Relaxed point defects in SiGe (P63mc)

Each is one defect in a periodic cell, named by the atoms that it adds and removes. Nearby atoms may have rearranged, and its site needn't be the most stable one. Unless it was free, the lattice is the bulk crystal's, which may come from another functional.

One Ge vacancy (Ge23Si24, charge -4), loosely relaxed in r2SCAN+rVV10:
47
Lattice="7.7884 0 -6.44 -3.8942 6.745 -6.44 3.8942 6.745 6.44" pbc="T T T"
Si 5.301 8.201 -9.81
Si 3.903 4.528 -9.693
Ge 3.903 4.499 -7.264
Ge 1.978 7.907 -7.339
Ge 5.782 7.885 -7.348
Si 1.957 5.654 -6.452
Si 7.743 8.985 -6.459
Si 3.913 2.243 -6.416
Si 5.853 5.639 -6.444
Si -1.968 5.661 -6.421
Si -0.004 8.97 -6.441
Si 3.885 8.992 -6.367
Si 7.787 2.277 -6.033
Ge 4.043 2.216 -3.984
Ge 5.992 5.492 -4.006
Ge 1.952 5.622 -4.031
Ge -1.987 5.811 -3.989
Ge -0.178 8.943 -4.005
Ge 3.889 8.986 -3.971
Ge 7.796 8.998 -4.032
Ge 5.879 12.519 -4.005
Si 6.376 1.431 -3.359
Si 7.809 3.794 -3.425
Si 1.994 1.16 -3.217
Si -0.045 4.535 -3.234
Si 3.936 4.5 -3.248
Si 5.874 7.798 -3.227
Si 9.73 7.812 -3.212
Si 1.879 7.88 -3.224
Si 3.953 11.286 -3.216
Ge 7.798 4.438 -0.941
Ge 1.864 1.193 -0.788
Ge -0.017 4.422 -0.808
Ge 3.891 4.497 -0.82
Ge 1.92 7.853 -0.812
Ge 5.861 7.857 -0.808
Ge 9.812 7.911 -0.774
Ge -0.005 11.257 -0.826
Ge 3.887 11.272 -0.803
Si 1.917 5.594 0.017
Si 5.88 5.582 -0.015
Si 9.697 5.616 -0.007
Si 3.885 8.988 -0.018
Ge 5.849 5.628 2.415
Ge 3.879 8.989 2.397
Ge 1.798 5.494 2.452
Si 3.882 4.491 3.182

One Ge vacancy (Ge23Si24, charge +2), loosely relaxed in r2SCAN+rVV10:
47
Lattice="7.7884 0 -6.44 -3.8942 6.745 -6.44 3.8942 6.745 6.44" pbc="T T T"
Si 3.884 4.51 -9.672
Si 5.581 8.281 -9.666
Ge 3.873 4.49 -7.257
Ge 1.957 7.882 -7.281
Ge 5.802 7.915 -7.242
Si 1.945 5.63 -6.458
Si 5.844 5.63 -6.48
Si -1.948 5.667 -6.398
Si 3.88 8.989 -6.357
Si 7.719 2.286 -6.272
Ge 5.981 5.439 -4.061
Ge 5.844 12.396 -4.066
Ge 3.914 2.249 -4.025
Ge 1.955 5.64 -4.04
Ge -2.046 5.843 -3.987
Ge -0.007 9.047 -4.046
Ge 3.911 8.967 -3.973
Ge 7.798 8.998 -4.026
Si 8.014 3.882 -3.36
Si 5.923 1.176 -3.29
Si 1.92 1.139 -3.185
Si 3.914 4.493 -3.249
Si -0.044 4.561 -3.241
Si 5.906 7.764 -3.229
Si 9.728 7.81 -3.209
Si 1.906 7.868 -3.195
Si 0.067 11.259 -3.221
Si 3.895 11.25 -3.182
Ge 7.79 4.403 -0.915
Ge -0.001 4.495 -0.804
Ge 3.884 4.509 -0.842
Ge 1.921 7.873 -0.802
Ge 5.831 7.853 -0.834
Ge 9.691 7.864 -0.772
Ge 0.017 11.265 -0.812
Ge 3.875 11.256 -0.786
Ge 1.896 1.171 -0.748
Si 5.866 5.6 -0.061
Si 3.902 2.274 -0.02
Si 1.96 5.628 0.002
Si 9.72 5.589 -0.044
Si -0.001 9.021 -0.004
Si 3.887 8.992 -0.007
Si 7.751 8.996 0.008
Ge 1.974 5.536 2.407
Ge 5.883 5.647 2.36
Ge 3.865 9.017 2.395

One Ge vacancy (Ge23Si24, charge -2), loosely relaxed in r2SCAN+rVV10:
47
Lattice="7.7884 0 -6.44 -3.8942 6.745 -6.44 3.8942 6.745 6.44" pbc="T T T"
Si 5.576 7.857 -9.664
Ge 1.91 7.849 -7.573
Ge 3.827 4.472 -7.256
Ge 5.741 7.856 -7.244
Si 3.872 2.248 -6.374
Si 7.692 2.176 -6.352
Si 5.775 5.598 -6.426
Si 1.934 5.691 -6.414
Si 0.042 8.927 -6.415
Si 3.765 8.931 -6.389
Si 7.713 8.977 -6.442
Si 5.799 12.343 -6.384
Si 7.312 1.96 -3.978
Ge -1.996 5.59 -4.007
Ge 1.923 5.623 -3.999
Ge 5.782 5.59 -4.006
Ge -0.135 8.965 -4.007
Ge 7.75 8.982 -4.036
Ge 3.87 9.063 -3.985
Ge 5.946 12.767 -3.959
Ge 4.271 2.156 -3.948
Si 9.702 7.79 -3.258
Si 2.078 1.146 -3.204
Si 7.643 4.259 -3.228
Si 3.839 4.424 -3.218
Si -0.041 4.467 -3.194
Si 5.805 7.842 -3.193
Si 1.867 7.887 -3.169
Si -0.035 11.217 -3.207
Si 7.695 11.239 -3.238
Si 3.987 11.365 -3.212
Ge 9.658 7.825 -0.869
Ge 1.92 1.126 -0.776
Ge -0.068 4.445 -0.775
Ge 3.858 4.446 -0.796
Ge 7.745 4.435 -0.8
Ge 1.895 7.845 -0.768
Ge 5.824 7.851 -0.784
Ge -0.05 11.241 -0.806
Ge 3.898 11.257 -0.8
Si 1.902 5.566 0.019
Si 5.806 5.59 0.016
Si 3.871 8.987 0.009
Si 1.921 12.341 0.011
Ge 1.848 5.498 2.42
Ge 5.845 5.628 2.431
Ge 3.94 8.948 2.418

One Ge vacancy (Ge23Si24, charge -3, atomic moments summing to 0.5 μB), loosely relaxed in r2SCAN+rVV10:
47
Lattice="7.7884 0 -6.44 -3.8942 6.745 -6.44 3.8942 6.745 6.44" pbc="T T T"
Si 5.637 7.881 -9.673
Ge 1.904 7.84 -7.566
Ge 3.816 4.467 -7.252
Ge 5.746 7.856 -7.245
Si 3.861 2.238 -6.362
Si 7.709 2.187 -6.351
Si 5.771 5.592 -6.431
Si 1.914 5.685 -6.415
Si 0.037 8.915 -6.417
Si 3.757 8.926 -6.41
Si 7.715 8.972 -6.437
Si 5.783 12.345 -6.363
Si 7.417 2.026 -3.969
Ge -2.017 5.599 -4.002
Ge 1.925 5.604 -3.999
Ge 5.783 5.571 -4.007
Ge -0.105 8.961 -4.004
Ge 3.861 9.036 -3.997
Ge 7.739 8.992 -4.025
Ge 4.259 2.082 -3.924
Ge 5.884 12.797 -3.924
Si 2.054 1.158 -3.22
Si 7.698 4.306 -3.242
Si 3.846 4.381 -3.231
Si -0.047 4.474 -3.203
Si 5.799 7.833 -3.205
Si 9.698 7.826 -3.243
Si 1.891 7.868 -3.179
Si -0.03 11.22 -3.209
Si 3.989 11.333 -3.228
Si 7.662 11.263 -3.241
Ge 1.917 1.127 -0.787
Ge -0.065 4.446 -0.782
Ge 3.858 4.436 -0.804
Ge 7.753 4.442 -0.806
Ge 1.898 7.845 -0.774
Ge 5.821 7.847 -0.792
Ge 9.667 7.833 -0.846
Ge -0.062 11.241 -0.799
Ge 3.885 11.25 -0.806
Si 1.904 5.567 0.015
Si 5.8 5.582 0.015
Si 3.865 8.982 0.01
Si 1.908 12.342 0.013
Ge 1.865 5.538 2.425
Ge 5.84 5.621 2.44
Ge 3.911 8.954 2.423

One Si vacancy (Ge24Si23, charge -4), loosely relaxed in r2SCAN+rVV10:
47
Lattice="7.7884 0 -6.44 -3.8942 6.745 -6.44 3.8942 6.745 6.44" pbc="T T T"
Si 3.912 4.513 -9.667
Si 5.775 7.905 -9.649
Ge 3.922 4.479 -7.239
Ge 5.833 7.836 -7.234
Ge 1.915 7.878 -7.249
Si 5.937 5.55 -6.473
Si 1.957 5.614 -6.451
Si -1.958 5.744 -6.481
Si 7.779 9.005 -6.453
Si 3.88 8.981 -6.427
Ge 7.813 2.245 -4.349
Ge -1.923 5.644 -4.05
Ge 5.852 12.403 -4.051
Ge 3.9 2.223 -4.05
Ge 1.932 5.599 -4.032
Ge 5.876 5.589 -4.042
Ge -0.031 8.982 -4.041
Ge 3.898 8.992 -4.019
Ge 7.821 8.995 -4.037
Si 5.928 1.181 -3.229
Si 7.808 4.394 -3.212
Si -0.011 4.49 -3.153
Si 3.91 4.485 -3.223
Si 1.938 7.864 -3.222
Si 5.868 7.853 -3.225
Si 9.759 7.865 -3.158
Si 3.906 11.264 -3.226
Si 1.953 1.147 -3.135
Ge 3.871 4.482 -0.791
Ge 7.82 4.511 -0.797
Ge 1.928 7.838 -0.809
Ge 5.861 7.889 -0.809
Ge 0 11.281 -0.801
Ge 3.866 11.264 -0.81
Ge 1.561 1.339 -0.682
Ge -0.015 4.09 -0.709
Ge 10.09 8.083 -0.714
Si 3.776 2.182 -0.033
Si 1.834 5.545 -0.035
Si 5.837 5.616 -0.009
Si 9.734 5.736 -0.041
Si 7.879 8.928 -0.049
Si 3.871 8.995 -0.025
Ge 1.914 5.626 2.395
Ge 5.834 5.658 2.409
Ge 3.899 8.994 2.377
Si 3.891 4.504 3.213

One Si vacancy (Ge24Si23, charge -2), loosely relaxed in r2SCAN+rVV10:
47
Lattice="7.7884 0 -6.44 -3.8942 6.745 -6.44 3.8942 6.745 6.44" pbc="T T T"
Si 3.911 4.516 -9.653
Si 5.75 7.896 -9.639
Ge 3.918 4.517 -7.236
Ge 1.857 7.898 -7.239
Ge 5.81 7.863 -7.228
Si 5.914 5.602 -6.452
Si -1.939 5.681 -6.467
Si 4.072 2.247 -6.443
Si 1.951 5.622 -6.437
Si 3.869 9.033 -6.404
Ge 7.81 2.263 -4.376
Ge 3.918 2.236 -4.021
Ge -1.932 5.647 -4.046
Ge 1.929 5.602 -4.029
Ge 5.869 5.601 -4.032
Ge -0.051 8.976 -4.034
Ge 3.896 9.002 -4.005
Ge 7.816 9.008 -4.022
Ge 5.863 12.414 -4.028
Si 1.935 1.127 -3.163
Si 5.928 1.186 -3.207
Si 7.787 4.401 -3.204
Si -0.027 4.496 -3.161
Si 3.899 4.495 -3.22
Si 1.924 7.859 -3.226
Si 5.868 7.857 -3.222
Si -0.006 11.232 -3.227
Si 3.903 11.273 -3.233
Ge 3.852 4.481 -0.807
Ge 7.824 4.552 -0.8
Ge 1.925 7.789 -0.818
Ge 5.935 7.868 -0.822
Ge 10.122 8.047 -0.799
Ge 0.021 11.233 -0.809
Ge 3.882 11.249 -0.831
Ge 1.521 1.223 -0.732
Ge -0.105 4.105 -0.729
Si 3.93 8.966 -0.057
Si 3.712 2.214 -0.007
Si 1.832 5.51 -0.011
Si 5.841 5.618 0.002
Si 9.819 5.733 -0.001
Si 0.007 8.989 0.005
Ge 3.928 9.023 2.331
Ge 1.915 5.609 2.411
Ge 5.827 5.645 2.403
Si 2.004 7.876 3.228

One Si vacancy (Ge24Si23, charge -3, atomic moments summing to 0.6 μB), loosely relaxed in r2SCAN+rVV10:
47
Lattice="7.7884 0 -6.44 -3.8942 6.745 -6.44 3.8942 6.745 6.44" pbc="T T T"
Si 3.913 4.515 -9.661
Si 5.762 7.901 -9.647
Ge 3.922 4.507 -7.238
Ge 1.884 7.892 -7.24
Ge 5.823 7.851 -7.233
Si 4.023 2.226 -6.459
Si 5.929 5.578 -6.464
Si -1.947 5.715 -6.475
Si 1.953 5.62 -6.445
Si 3.876 9.009 -6.417
Ge 7.805 2.252 -4.36
Ge 3.909 2.229 -4.03
Ge -1.927 5.645 -4.049
Ge 1.931 5.602 -4.032
Ge 5.872 5.595 -4.037
Ge -0.042 8.979 -4.039
Ge 3.896 8.996 -4.012
Ge 7.818 9.002 -4.029
Ge 5.857 12.408 -4.035
Si 1.947 1.135 -3.15
Si 5.928 1.182 -3.214
Si 7.798 4.398 -3.21
Si -0.016 4.495 -3.158
Si 3.904 4.491 -3.221
Si 1.931 7.862 -3.224
Si 5.868 7.855 -3.225
Si 3.904 11.267 -3.23
Ge 3.857 4.48 -0.798
Ge 7.822 4.534 -0.799
Ge 1.931 7.813 -0.813
Ge 5.904 7.874 -0.817
Ge 10.086 8.056 -0.761
Ge 0.015 11.256 -0.803
Ge 3.874 11.258 -0.82
Ge 1.534 1.281 -0.711
Ge -0.06 4.093 -0.72
Si 3.738 2.196 -0.021
Si 1.829 5.528 -0.022
Si 5.837 5.614 -0.003
Si 9.779 5.728 -0.016
Si 0.001 8.995 -0.004
Si 3.908 8.98 -0.043
Ge 1.916 5.616 2.405
Ge 5.83 5.65 2.406
Ge 3.92 9.01 2.353
Si 3.891 4.493 3.214
Si 1.993 7.874 3.248

One Si vacancy (Ge24Si23, charge -1, atomic moments summing to 0.5 μB), loosely relaxed in r2SCAN+rVV10:
47
Lattice="7.7884 0 -6.44 -3.8942 6.745 -6.44 3.8942 6.745 6.44" pbc="T T T"
Si 5.758 7.906 -9.701
Si 3.903 4.513 -9.646
Ge 5.802 7.879 -7.271
Ge 3.914 4.501 -7.227
Ge 1.853 7.897 -7.243
Si 5.889 5.619 -6.455
Si -1.941 5.659 -6.453
Si 4.079 2.231 -6.443
Si 1.943 5.617 -6.44
Si 3.863 9.031 -6.428
Ge 7.759 2.324 -4.314
Ge 3.907 2.24 -4.029
Ge -1.932 5.632 -4.026
Ge 1.921 5.601 -4.016
Ge 5.85 5.624 -4.039
Ge -0.037 8.984 -4.05
Ge 3.893 9.003 -4.022
Ge 7.811 9 -4.014
Ge 5.857 12.403 -4.033
Si 1.946 1.11 -3.183
Si 5.9 1.174 -3.225
Si 3.898 4.496 -3.224
Si 7.784 4.458 -3.209
Si 1.929 7.862 -3.231
Si 5.858 7.868 -3.22
Si 0.002 11.228 -3.214
Si 3.899 11.268 -3.235
Si -0.015 4.468 -3.133
Ge 1.548 1.187 -0.779
Ge 3.857 4.483 -0.813
Ge 7.803 4.545 -0.808
Ge 1.948 7.818 -0.823
Ge 5.932 7.862 -0.819
Ge 10.1 7.957 -0.791
Ge 0.027 11.208 -0.795
Ge 3.884 11.249 -0.832
Ge -0.053 4.214 -0.665
Si 3.71 2.223 -0.02
Si 1.887 5.563 0.009
Si 5.835 5.614 -0.003
Si 9.805 5.675 -0.002
Si 0.006 8.967 0.002
Si 3.941 8.976 -0.043
Ge 3.931 9.012 2.349
Ge 1.938 5.622 2.428
Ge 5.826 5.632 2.396
Si 2.01 7.88 3.233

One interstitial Ge atom (Ge25Si24, charge -2), loosely relaxed in r2SCAN+rVV10:
49
Lattice="7.7884 0 -6.44 -3.8942 6.745 -6.44 3.8942 6.745 6.44" pbc="T T T"
Ge 3.723 7.484 -10.923
Si 3.839 4.583 -9.677
Si 5.832 7.856 -9.654
Si 1.815 7.775 -9.599
Ge 3.86 4.537 -7.262
Ge 5.768 7.915 -7.256
Ge 1.877 7.889 -7.205
Si 7.77 2.249 -6.454
Si 5.829 5.653 -6.479
Si 7.736 9.027 -6.453
Si 3.869 2.283 -6.449
Si 1.906 5.631 -6.429
Si -2.017 5.674 -6.356
Si 3.832 9.008 -6.426
Ge 8.958 3.082 -4.502
Ge 5.839 5.654 -4.059
Ge 3.887 2.266 -4.042
Ge 1.975 5.62 -4.031
Ge 3.907 8.919 -4.02
Ge 0.073 8.974 -3.957
Ge 7.777 9.061 -4.041
Ge 5.598 12.266 -3.958
Ge -1.868 5.569 -3.949
Si 1.991 1.099 -3.221
Si 0.092 4.46 -3.219
Si 3.915 4.51 -3.213
Si 7.786 4.607 -3.19
Si 2.019 7.834 -3.178
Si 5.886 7.872 -3.208
Si 3.739 11.106 -3.144
Ge 1.939 1.158 -0.83
Ge -0.002 4.51 -0.838
Ge 3.876 4.527 -0.789
Ge 7.76 4.514 -0.807
Ge 1.911 7.882 -0.775
Ge 5.82 7.895 -0.799
Ge 9.696 7.908 -0.835
Ge -0.055 11.302 -0.766
Ge 3.809 11.26 -0.749
Si 5.825 5.637 0.02
Si 3.86 9.009 0.032
Si 3.843 2.291 0.085
Si 1.916 5.625 0.059
Si 9.667 5.67 0.061
Ge 5.802 5.6 2.421
Ge 3.958 8.996 2.432
Ge 1.93 5.79 2.461
Si 1.953 8.016 3.22
Si 3.836 4.534 3.255

One interstitial Ge atom (Ge25Si24, charge -4), loosely relaxed in r2SCAN+rVV10:
49
Lattice="7.7884 0 -6.44 -3.8942 6.745 -6.44 3.8942 6.745 6.44" pbc="T T T"
Ge 3.778 6.742 -11.212
Si 3.828 4.622 -9.779
Si 2.035 7.736 -9.78
Si 5.687 7.822 -9.75
Ge 3.909 4.513 -7.358
Ge 1.967 7.809 -7.344
Ge 5.797 7.852 -7.337
Si 5.9 5.6 -6.554
Si 1.957 5.563 -6.502
Si 0.04 8.97 -6.478
Si 3.855 9.009 -6.525
Si 7.75 8.964 -6.501
Si 7.809 2.243 -6.303
Si -1.996 5.63 -6.303
Si 5.86 12.378 -6.286
Ge 3.969 2.212 -4.073
Ge 2.126 5.535 -4.095
Ge 5.906 5.712 -4.133
Ge -0.09 8.944 -4.058
Ge 3.765 8.907 -4.103
Ge 7.767 9.068 -4.072
Ge 7.767 2.659 -3.904
Ge -1.663 5.481 -3.892
Ge 5.428 12.087 -3.894
Si 4.07 4.461 -3.257
Si 1.872 7.769 -3.279
Si 5.806 7.937 -3.287
Si 2.004 1.1 -3.204
Si 0.315 4.388 -3.2
Si 7.873 4.877 -3.182
Si 3.535 10.994 -3.072
Ge 1.935 7.861 -0.863
Ge 5.836 7.883 -0.854
Ge 1.95 1.132 -0.785
Ge 0.109 4.453 -0.816
Ge 3.966 4.5 -0.833
Ge 7.839 4.581 -0.812
Ge 9.744 7.886 -0.789
Ge -0.029 11.228 -0.809
Ge 3.815 11.21 -0.728
Si 7.785 9.026 -0.06
Si 2.006 5.644 -0.014
Si 5.879 5.64 0.019
Si 3.88 8.975 0.007
Ge 5.754 5.598 2.43
Ge 2.029 5.816 2.386
Ge 3.972 8.966 2.412
Si 3.829 4.489 3.211
Si 1.965 8.011 3.249

One interstitial Ge atom (Ge25Si24, charge +1, atomic moments summing to 0.5 μB), loosely relaxed in r2SCAN+rVV10:
49
Lattice="7.7884 0 -6.44 -3.8942 6.745 -6.44 3.8942 6.745 6.44" pbc="T T T"
Ge 3.863 6.727 -11.762
Ge 3.893 4.51 -7.258
Ge 1.955 7.849 -7.254
Ge 5.847 7.891 -7.262
Si 5.83 5.648 -6.451
Si 3.881 2.271 -6.428
Si -1.882 5.599 -6.449
Si 1.939 5.603 -6.448
Si 3.886 8.973 -6.448
Si 5.765 12.318 -6.435
Ge 5.824 5.655 -4.05
Ge 3.899 2.274 -4.035
Ge 7.805 2.342 -4.005
Ge -1.869 5.587 -3.994
Ge 1.956 5.614 -4.044
Ge 0.036 9.006 -4.034
Ge 3.889 8.966 -4.047
Ge 7.8 8.982 -4.039
Ge 5.733 12.309 -3.989
Si 1.982 1.118 -3.222
Si 5.834 1.129 -3.223
Si 0.074 4.449 -3.202
Si 3.904 4.513 -3.215
Si 7.762 4.581 -3.21
Si 1.962 7.85 -3.22
Si -1.908 7.889 -3.229
Si 5.851 7.887 -3.218
Si 3.809 11.176 -3.173
Si 7.785 11.226 -3.224
Ge 2.004 1.154 -0.82
Ge 3.887 4.523 -0.811
Ge 7.716 4.468 -0.83
Ge -0.009 4.565 -0.816
Ge 1.959 7.858 -0.816
Ge 5.859 7.87 -0.812
Ge 9.703 7.879 -0.814
Ge -0.01 11.208 -0.817
Ge 3.928 11.169 -0.795
Si 0.019 2.311 -0.022
Si 3.935 2.277 0.001
Si 1.942 5.623 0.013
Si 5.82 5.63 0.017
Si 0.017 8.965 0.006
Si 3.909 8.951 0.025
Ge 1.939 5.63 2.417
Ge 5.822 5.621 2.417
Ge 3.92 8.967 2.423
Si 3.884 4.508 3.218
Si 1.963 7.871 3.221

One interstitial Ge atom (Ge25Si24, charge -1, atomic moments summing to 0.4 μB), loosely relaxed in r2SCAN+rVV10:
49
Lattice="7.7884 0 -6.44 -3.8942 6.745 -6.44 3.8942 6.745 6.44" pbc="T T T"
Ge 3.741 7.508 -10.949
Si 3.841 4.552 -9.667
Si 1.824 7.785 -9.598
Ge 3.86 4.535 -7.253
Ge 5.781 7.919 -7.255
Ge 1.888 7.885 -7.208
Si 5.813 5.662 -6.456
Si 3.858 2.289 -6.433
Si 1.903 5.63 -6.429
Si -2.003 5.662 -6.385
Si 3.836 9.007 -6.425
Si 7.749 9.021 -6.447
Ge 3.892 2.275 -4.036
Ge -1.901 5.568 -3.989
Ge 1.947 5.619 -4.025
Ge 5.827 5.652 -4.043
Ge 3.892 8.924 -4.019
Ge 0.085 9.002 -3.979
Ge 7.779 9.045 -4.039
Ge 5.626 12.273 -3.954
Si 1.996 1.102 -3.228
Si 0.056 4.47 -3.206
Si 3.897 4.515 -3.206
Si 7.778 4.599 -3.181
Si 2.003 7.83 -3.171
Si -1.91 7.855 -3.218
Si 5.871 7.877 -3.204
Si 9.741 8.007 -3.203
Si 3.757 11.117 -3.152
Ge 1.953 1.144 -0.841
Ge -0.021 4.537 -0.819
Ge 3.866 4.531 -0.789
Ge 7.763 4.513 -0.794
Ge 1.918 7.876 -0.768
Ge 5.817 7.894 -0.794
Ge 9.673 7.898 -0.819
Ge 3.826 11.247 -0.758
Ge -0.048 11.291 -0.769
Si -0.016 2.247 -0.063
Si 5.819 5.635 0.015
Si 3.863 9.003 0.043
Si 3.852 2.29 0.06
Si 1.913 5.625 0.072
Si 9.68 5.659 0.064
Ge 1.168 3.081 1.901
Ge 5.807 5.604 2.417
Ge 3.949 8.997 2.445
Ge 1.927 5.786 2.479
Si 3.845 4.545 3.258

One interstitial Ge atom (Ge25Si24, charge -3, atomic moments summing to 0.4 μB), loosely relaxed in r2SCAN+rVV10:
49
Lattice="7.7884 0 -6.44 -3.8942 6.745 -6.44 3.8942 6.745 6.44" pbc="T T T"
Ge 3.831 6.733 -11.246
Si 3.857 4.599 -9.763
Si 2.062 7.794 -9.762
Si 5.735 7.809 -9.753
Ge 3.913 4.511 -7.343
Ge 1.983 7.833 -7.33
Ge 5.807 7.851 -7.334
Si 1.958 5.578 -6.51
Si 5.886 5.607 -6.525
Si 0.044 8.981 -6.477
Si 3.878 9.009 -6.504
Si 7.815 2.232 -6.338
Si -1.984 5.625 -6.328
Si 5.866 12.398 -6.311
Ge 3.96 2.219 -4.068
Ge 2.075 5.554 -4.103
Ge 5.857 5.708 -4.11
Ge 3.793 8.916 -4.093
Ge -0.06 8.957 -4.056
Ge 7.771 9.05 -4.076
Ge 7.818 2.617 -3.942
Ge -1.668 5.47 -3.921
Ge 5.473 12.174 -3.904
Si 4.004 4.473 -3.254
Si 1.897 7.787 -3.266
Si 5.812 7.931 -3.266
Si 2.005 1.089 -3.212
Si 0.285 4.37 -3.182
Si 7.808 4.828 -3.161
Si 9.738 7.982 -3.204
Si 3.585 11.033 -3.11
Ge 1.966 1.127 -0.797
Ge 0.079 4.459 -0.804
Ge 3.934 4.506 -0.832
Ge 7.831 4.575 -0.791
Ge 1.938 7.857 -0.848
Ge 5.834 7.883 -0.841
Ge 9.732 7.892 -0.808
Ge -0.023 11.225 -0.811
Ge 3.83 11.215 -0.749
Si -0.031 8.961 -0.06
Si 7.779 9.023 -0.05
Si 1.977 5.633 0
Si 5.857 5.636 0.016
Si 3.883 8.981 0.009
Ge 5.744 5.592 2.421
Ge 1.974 5.763 2.406
Ge 3.963 8.948 2.412
Si 3.82 4.486 3.216

One interstitial Ge atom (Ge49Si48, charge +2), loosely relaxed in r2SCAN+rVV10:
97
Lattice="0 0 12.8801 11.6826 6.745 0 0 13.4899 0" pbc="T T T"
Si 3.918 2.26 0.014
Si 1.958 5.637 0.007
Si 5.821 5.619 0.004
Si 3.898 8.97 0.008
Si 7.759 9.002 0.009
Si 5.862 12.365 0.008
Si 9.721 12.376 0.008
Si 7.776 15.717 0.003
Si 11.677 15.705 0.009
Ge 11.674 20.225 1.128
Ge 1.959 5.64 2.405
Ge 5.821 5.623 2.403
Ge 3.899 8.969 2.406
Ge 7.766 9.002 2.406
Ge 5.866 12.365 2.405
Ge 9.719 12.379 2.407
Ge 3.912 15.747 2.409
Ge 7.781 15.717 2.402
Ge 11.68 15.712 2.405
Ge 0.003 2.34 2.456
Ge 2.03 12.32 2.456
Ge 9.647 19.057 2.46
Si 1.968 1.138 3.24
Si 3.877 4.496 3.23
Si 1.944 7.873 3.233
Si 5.835 7.855 3.231
Si 9.699 7.88 3.233
Si 7.79 11.238 3.234
Si 5.831 14.6 3.23
Si 9.72 14.617 3.23
Si 11.674 17.95 3.234
Si 7.693 4.442 3.257
Si 3.974 11.187 3.26
Si 11.675 11.337 3.26
Ge 1.946 1.122 5.649
Ge 3.885 4.496 5.63
Ge 1.943 7.868 5.634
Ge 5.837 7.862 5.631
Ge 9.733 7.868 5.643
Ge 7.786 11.238 5.635
Ge 5.836 14.607 5.63
Ge 9.727 14.612 5.631
Ge 11.681 17.984 5.644
Ge 7.775 4.488 5.654
Ge 3.902 11.233 5.657
Ge 11.679 11.251 5.657
Si 0.001 2.25 6.439
Si 1.953 5.626 6.448
Si 5.832 5.62 6.444
Si 3.896 8.982 6.445
Si 7.784 8.992 6.441
Si 1.952 12.363 6.44
Si 5.851 12.367 6.448
Si 9.729 12.37 6.446
Si 3.903 15.742 6.44
Si 7.785 15.728 6.444
Si 11.68 15.732 6.441
Si 9.734 19.108 6.436
Ge 0.001 2.255 8.847
Ge 1.956 5.626 8.849
Ge 5.833 5.62 8.846
Ge 3.897 8.982 8.845
Ge 1.956 12.36 8.849
Ge 5.853 12.368 8.848
Ge 9.73 12.369 8.846
Ge 3.905 15.742 8.847
Ge 7.786 15.728 8.846
Ge 9.731 19.106 8.844
Ge -0.001 8.983 8.85
Ge 7.781 8.995 8.851
Si 1.943 1.122 9.631
Si 7.773 4.487 9.634
Si 9.73 7.865 9.637
Si 3.902 11.231 9.638
Si 11.678 11.251 9.639
Si 11.676 17.984 9.635
Si 3.885 4.494 9.663
Si 1.943 7.868 9.659
Si 5.834 7.861 9.658
Si 7.786 11.238 9.66
Si 5.834 14.608 9.662
Si 9.725 14.611 9.658
Ge 1.983 1.145 12.042
Ge 9.692 7.886 12.048
Ge 3.967 11.191 12.035
Ge 11.676 11.327 12.037
Ge 7.703 17.936 12.032
Ge 11.674 17.939 12.047
Ge 3.877 4.493 12.063
Ge 1.947 7.872 12.058
Ge 5.83 7.854 12.057
Ge 7.791 11.241 12.059
Ge 5.828 14.599 12.062
Ge 9.718 14.61 12.058
Si 0.005 2.331 12.844
Si 2.023 12.323 12.841
Si 9.654 19.061 12.845

One interstitial Si atom (Ge48Si49, charge +2), relaxed in r2SCAN+rVV10:
97
Lattice="0 0 12.8801 11.6826 6.745 0 0 13.4899 0" pbc="T T T"
Si 1.957 5.625 -0.001
Ge 0.01 2.304 2.384
Ge 3.973 2.297 2.375
Ge 1.965 5.629 2.401
Ge 5.852 5.631 2.398
Ge 0.004 8.913 2.371
Ge 3.894 8.992 2.397
Ge 7.712 9.046 2.369
Ge 2 12.342 2.386
Ge 5.856 12.382 2.399
Ge 9.74 12.362 2.398
Ge 7.802 15.735 2.398
Ge 9.698 19.088 2.384
Si 0.007 4.537 3.241
Si 3.899 4.516 3.23
Si 1.961 7.865 3.23
Si 5.817 7.865 3.23
Si 9.661 7.911 3.194
Si -0.001 11.169 3.203
Si 3.931 11.227 3.239
Si 7.788 11.267 3.23
Si 5.854 14.613 3.231
Si 9.724 14.596 3.229
Si 2.021 14.654 3.199
Si 7.76 17.968 3.24
Si 11.677 6.768 4.131
Ge 0.005 4.518 5.635
Ge 3.903 4.511 5.629
Ge 1.96 7.862 5.627
Ge 5.826 7.865 5.626
Ge 3.916 11.234 5.634
Ge 7.787 11.26 5.626
Ge 5.855 14.615 5.631
Ge 9.727 14.603 5.625
Ge 7.773 17.975 5.633
Ge 9.696 7.891 5.67
Ge 0 11.198 5.669
Ge 1.992 14.637 5.667
Si 1.962 5.623 6.45
Si 5.851 5.629 6.448
Si 3.896 8.993 6.449
Si 9.738 12.365 6.45
Si 7.802 15.738 6.447
Si 0.009 2.277 6.45
Si 3.956 2.285 6.464
Si 0.007 8.934 6.458
Si 7.738 9.03 6.457
Si 1.978 12.354 6.451
Si 5.851 12.376 6.452
Si 9.716 19.096 6.453
Ge 5.848 5.626 8.85
Ge 7.796 15.738 8.849
Ge 0.004 2.252 8.861
Ge 3.902 2.254 8.868
Ge 1.957 5.624 8.851
Ge 9.737 5.622 8.861
Ge 0.004 8.989 8.862
Ge 3.897 8.995 8.85
Ge 7.786 9 8.861
Ge 1.953 12.368 8.86
Ge 5.849 12.372 8.853
Ge 9.741 12.367 8.851
Si 1.945 1.125 9.658
Si 0.001 4.503 9.657
Si 3.895 4.503 9.662
Si 7.782 4.492 9.66
Si 1.949 7.867 9.66
Si 5.832 7.867 9.66
Si 9.73 7.87 9.655
Si 3.898 11.24 9.657
Si 7.787 11.248 9.66
Si 5.844 14.615 9.661
Si 9.729 14.61 9.66
Si 11.679 17.985 9.655
Ge 1.956 1.129 12.066
Ge 0.004 4.507 12.068
Ge 3.899 4.507 12.065
Ge 7.781 4.493 12.07
Ge 1.953 7.867 12.062
Ge 5.832 7.869 12.061
Ge 9.726 7.876 12.064
Ge 0.001 11.235 12.063
Ge 3.904 11.241 12.067
Ge 7.789 11.253 12.063
Ge 5.849 14.615 12.064
Ge 9.731 14.61 12.062
Si 0.004 2.248 12.851
Si 3.909 2.259 12.858
Si 5.849 5.627 12.878
Si 9.743 5.625 12.852
Si 0.004 8.984 12.855
Si 3.896 8.996 12.877
Si 7.78 9.003 12.854
Si 1.951 12.368 12.853
Si 5.848 12.373 12.878
Si 9.741 12.366 12.878
Si 7.797 15.739 12.878
